Relaxed structures: TiAl(101) on Sc2O3(110) (bixbyite structure)

The metal film is strained to fit the substrate, and the learned potential PET-MAD placed it. DFT then relaxed the substrate's upper half and the film's two nearest planes, with the rest of the film rigid.

The substrate's slab alone (96 O and 64 Sc atoms), relaxed in r2SCAN+rVV10:
160
Lattice="5.6656 8.0123 0 -11.3311 8.0123 0 0 0 32.8991" pbc="T T F"
O -3.72 6.732 5.508
O -5.975 9.213 5.5
O 2.523 9.213 5.5
O -6.553 14.744 5.508
Sc 1.056 5.086 5.617
O -8.065 7.026 5.58
O 0.433 7.026 5.58
Sc -1.777 13.098 5.617
O 2.112 3.327 5.669
O -0.721 11.339 5.669
O -0.839 4.728 5.83
Sc -1.653 6.725 5.796
Sc -7.3 10.675 5.793
Sc 1.199 10.674 5.793
O -3.671 12.741 5.83
Sc -4.486 14.737 5.796
O -10.475 8.684 5.874
O -1.977 8.684 5.874
Sc -4.054 8.734 5.96
Sc 4.444 8.734 5.96
O -3.653 3.979 7
Sc -6.903 7.855 7.01
Sc 1.595 7.855 7.01
O -6.486 11.991 7
Sc 1.361 2.012 7.245
O -6.36 5.746 7.156
O 2.139 5.746 7.156
Sc -1.472 10.024 7.245
O -0.69 2.316 7.304
Sc -4.261 5.977 7.326
O -3.523 10.328 7.304
Sc -7.094 13.989 7.326
O -7.857 9.677 7.42
O 0.641 9.677 7.42
Sc -1.625 4.112 7.621
Sc -4.458 12.124 7.621
O -2.196 6.198 7.683
O -4.843 7.965 7.674
O 3.655 7.965 7.674
O -5.028 14.211 7.683
O -7.677 7.304 8.915
O 0.821 7.304 8.915
O -10.514 8.743 8.933
O -2.015 8.743 8.933
Sc -7.31 11.159 8.887
Sc 1.189 11.159 8.887
O 1.894 3.238 8.996
O -0.939 11.25 8.996
Sc -1.202 1.279 9.107
Sc -6.884 5.287 9.134
Sc 1.614 5.287 9.134
Sc -4.035 9.291 9.107
O -0.41 4.862 9.195
O -3.243 12.874 9.195
O -2.437 3.002 9.269
O -4.722 5.174 9.267
O -5.269 11.015 9.269
O -7.555 13.187 9.267
Sc -9.705 6.878 9.362
Sc -1.206 6.878 9.362
O -4.995 8.108 10.507
O 3.503 8.108 10.507
Sc -9.721 9.876 10.559
Sc -1.223 9.876 10.559
O -7.57 10.054 10.587
O 0.928 10.054 10.587
Sc -1.422 4.009 10.836
O -2.42 5.863 10.77
Sc -7.082 8.01 10.808
Sc 1.416 8.01 10.808
Sc -4.255 12.021 10.836
O -5.253 13.876 10.77
O -0.412 2.149 10.91
O -3.245 10.161 10.91
O -6.601 5.97 11.083
O 1.897 5.97 11.083
Sc -4.452 6.153 11.085
Sc 4.046 6.153 11.085
O -9.168 7.912 11.157
O -0.669 7.912 11.157
Sc -1.623 1.147 12.319
Sc -4.455 9.16 12.319
O 1.894 2.821 12.402
O -0.41 4.99 12.41
O -0.939 10.833 12.402
O -3.242 13.002 12.41
O -2.429 3.14 12.473
O -5.262 11.152 12.473
Sc -1.62 6.715 12.57
Sc -7.292 10.733 12.59
Sc 1.207 10.733 12.59
Sc -4.453 14.728 12.57
O -4.739 4.774 12.662
O -3.655 7.283 12.732
O 4.844 7.283 12.732
O -6.488 8.734 12.72
O 2.011 8.734 12.72
O -7.571 12.787 12.662
Sc -6.884 4.873 12.848
Sc 1.614 4.873 12.848
O -0.678 1.776 14.045
O -9.3 7.996 13.977
O -0.802 7.995 13.977
O -3.511 9.788 14.045
Sc -1.214 3.85 14.051
Sc -4.047 11.862 14.051
Sc 1.414 2.002 14.259
Sc -4.259 6.008 14.292
Sc 4.239 6.008 14.292
O -6.333 6.34 14.259
O 2.166 6.34 14.259
Sc -1.419 10.014 14.259
O -2.172 5.66 14.366
O -5.005 13.672 14.366
Sc -7.302 8.164 14.513
Sc 1.196 8.164 14.513
O -7.841 10.243 14.574
O 0.657 10.243 14.574
O 0.822 4.009 14.651
O -2.011 12.021 14.651
Sc -1.652 7.105 15.805
Sc -4.485 15.118 15.805
O -2.044 3.248 15.867
O -4.857 4.715 15.919
O -3.761 7.242 15.9
O 4.737 7.241 15.9
O -4.877 11.261 15.867
O -7.69 12.728 15.919
Sc -1.217 1.267 16.063
Sc -6.862 5.294 16.142
Sc 1.636 5.294 16.142
O -10.402 9.21 16.133
O -1.903 9.21 16.133
Sc -4.05 9.279 16.063
O -8.081 7.011 16.218
O 0.417 7.011 16.218
O -6.116 8.893 16.156
O 2.382 8.893 16.156
Sc -6.947 10.852 16.459
Sc 1.552 10.852 16.459
O 0.706 4.085 17.477
Sc -4.012 5.781 17.463
O -1.918 5.99 17.459
O -2.127 12.097 17.477
Sc -6.845 13.793 17.463
O -4.751 14.003 17.459
Sc -1.465 3.984 17.646
Sc -7.094 7.987 17.609
Sc 1.405 7.986 17.609
Sc -4.298 11.997 17.646
Sc 1.151 2.216 17.805
O -5.894 6.429 17.837
O 2.604 6.429 17.837
O -8.177 9.72 17.816
O 0.322 9.72 17.816
Sc -1.681 10.229 17.805
O -0.846 1.957 17.983
O -3.678 9.97 17.983
O -3.442 3.921 18.063
O -6.275 11.934 18.063

The strained film alone (40 Al and 40 Ti atoms), relaxed in r2SCAN+rVV10:
80
Lattice="5.6656 8.0123 0 -11.3311 8.0123 0 0 0 32.8991" pbc="T T F"
Al 0.068 3.211 20.024
Al -2.198 4.813 20.024
Al -4.464 6.416 20.024
Al 2.901 7.217 20.024
Al -6.73 8.018 20.024
Al 0.635 8.819 20.024
Al -8.997 9.621 20.024
Al -1.631 10.422 20.024
Al -3.898 12.024 20.024
Al -6.164 13.627 20.024
Ti -0.223 0.396 20.154
Ti -2.489 1.999 20.154
Ti -4.755 3.601 20.154
Ti 2.61 4.402 20.154
Ti -7.021 5.204 20.154
Ti 0.344 6.005 20.154
Ti -9.287 6.806 20.154
Ti -1.922 7.607 20.154
Ti -4.188 9.21 20.154
Ti -6.455 10.812 20.154
Ti 0.681 1.673 22.416
Ti -1.585 3.275 22.416
Al 0.964 4.477 22.395
Ti -3.852 4.878 22.416
Ti 3.514 5.679 22.416
Al -1.303 6.079 22.395
Ti -6.118 6.48 22.416
Ti 1.247 7.282 22.416
Al -3.569 7.681 22.395
Ti -8.384 8.083 22.416
Al 3.797 8.483 22.395
Ti -1.019 8.884 22.416
Al -5.835 9.284 22.395
Al 1.53 10.085 22.395
Ti -3.285 10.486 22.416
Al -8.101 10.886 22.395
Al -0.736 11.688 22.395
Ti -5.551 12.089 22.416
Al -3.002 13.29 22.395
Al -5.268 14.893 22.395
Al -0.946 1.775 24.715
Ti 1.604 2.977 24.715
Al -3.212 3.378 24.715
Ti -0.662 4.58 24.715
Al -5.478 4.98 24.715
Al 1.887 5.781 24.715
Ti -2.929 6.182 24.715
Al -7.744 6.583 24.715
Ti 4.437 6.983 24.715
Al -0.379 7.384 24.715
Ti -5.195 7.784 24.715
Al -10.011 8.185 24.715
Ti 2.17 8.586 24.715
Al -2.645 8.986 24.715
Ti -7.461 9.387 24.715
Ti -0.096 10.188 24.715
Al -4.912 10.589 24.715
Ti -2.362 11.791 24.715
Al -7.178 12.191 24.715
Ti -4.628 13.393 24.715
Ti -0.312 0.267 27.023
Ti -2.579 1.87 27.023
Al -0.029 3.072 27.023
Ti -4.845 3.472 27.023
Ti 2.52 4.274 27.023
Al -2.295 4.674 27.023
Ti -7.111 5.075 27.023
Ti 0.254 5.876 27.023
Al -4.561 6.277 27.023
Ti -9.377 6.677 27.023
Al 2.804 7.078 27.023
Ti -2.012 7.478 27.023
Al -6.828 7.879 27.023
Al 0.538 8.68 27.023
Ti -4.278 9.081 27.023
Al -9.094 9.481 27.023
Al -1.729 10.283 27.023
Ti -6.544 10.683 27.023
Al -3.995 11.885 27.023
Al -6.261 13.488 27.023
